Relaxed surfaces of MoO5NbCl (Pm)

Miller indices refer to the conventional cell with roughly a = 3.9 Å, b = 3.8 Å, c = 8.8 Å, beta = 102.4°. A slab's termination, or an adsorbate's site, needn't be the most stable one. Unless it was free, the lattice is the bulk crystal's, which may come from another functional.

A (012) slab (5 Cl, 5 Mo, 5 Nb and 25 O atoms), relaxed in r2SCAN+rVV10 with the first 12 atoms held:
40
Lattice="3.9486 0 0 -1.8022 11.4139 0 0 0 29.0584" pbc="T T F"
O 2.156 9.607 12.773
O 2.025 4.207 13.039
O 2.116 7.073 13.05
Cl 0.032 1.534 13.195
Mo 1.81 5.457 14.122
O 0.083 5.584 14.232
O 0.235 8.723 14.48
Nb 2.411 8.786 14.534
O 2.156 7.16 15.597
O 2.025 1.76 15.863
O 2.116 4.626 15.874
Cl 2.178 10.501 16.02
O 3.858 0.073 7.327
O 1.93 8.626 7.374
O 1.959 1.79 8.073
Mo 1.769 9.972 8.344
Nb 0.193 1.718 8.392
Cl -0.111 4 8.631
O 0.031 10.106 8.574
O 0.033 0.823 9.991
O 2.004 6.662 10.195
O 2.095 9.521 10.259
Mo 1.795 7.898 11.297
O 0.066 8.021 11.427
O 0.228 11.175 11.608
Nb -1.543 11.227 11.696
Mo 1.846 2.935 17.024
O 0.112 3.165 17.127
Nb 2.42 6.202 17.288
O 0.243 6.311 17.281
O 2.123 1.855 18.529
O 2.163 4.741 18.536
Cl 2.166 7.751 19.106
O 0.088 2.27 20.242
O 0.2 5.539 20.341
Mo 1.818 2.108 20.374
Nb 2.37 5.437 20.499
O 2.029 0.734 21.301
O 2.16 3.731 21.273
Cl 2.13 6.795 22.338

A (012) slab (7 Cl, 7 Mo, 7 Nb and 35 O atoms), relaxed in r2SCAN+rVV10 with the first 18 atoms held:
56
Lattice="3.9486 0 0 -1.8022 11.4139 0 0 0 34.7072" pbc="T T F"
O 0.235 8.723 14.48
Nb 2.411 8.786 14.534
O 2.156 7.16 15.597
O 2.025 1.76 15.863
O 2.116 4.626 15.874
Cl 2.178 10.501 16.02
Mo 1.81 3.01 16.946
O 0.083 3.137 17.056
O 0.235 6.276 17.304
Nb 2.411 6.339 17.358
O 2.156 4.713 18.422
O 2.116 2.179 18.698
O 0.223 10.727 18.688
Cl 2.178 8.054 18.844
Mo 1.81 0.563 19.771
O 0.083 0.69 19.881
O 0.235 3.829 20.128
Nb 2.411 3.892 20.182
O 2.055 11.392 7.269
O 1.932 8.537 7.365
O 1.957 1.712 7.983
Nb 0.191 1.644 8.309
Mo 1.771 9.898 8.312
Cl -0.112 3.928 8.533
O 0.033 10.033 8.545
O 0.036 0.771 9.918
O 1.997 6.612 10.235
O 2.097 9.469 10.239
Mo 1.792 7.874 11.307
O 0.063 8 11.441
O 0.236 11.142 11.535
Nb -1.534 11.188 11.639
O 2.157 9.622 12.773
O 2.019 4.227 13.013
O 2.113 7.079 13.075
Cl 0.039 1.471 13.152
Mo 1.805 5.457 14.123
O 0.077 5.58 14.245
O 0.212 8.411 21.145
O 2.154 2.269 21.25
O 0.337 11.176 21.534
Cl 2.183 5.567 21.739
Mo 0.05 9.401 22.473
O 2.266 9.615 22.622
Nb 2.404 1.301 22.96
O 0.231 1.44 22.953
O 0.344 8.192 23.871
O 0.373 11.16 24.097
Cl 2.165 2.683 24.909
O 2.26 8.489 25.612
Mo 0.042 8.322 25.735
O 0.214 0.361 25.957
Nb 2.385 0.245 26.101
O 0.254 6.893 26.574
O 0.378 9.888 26.726
Cl 2.14 1.451 28.045
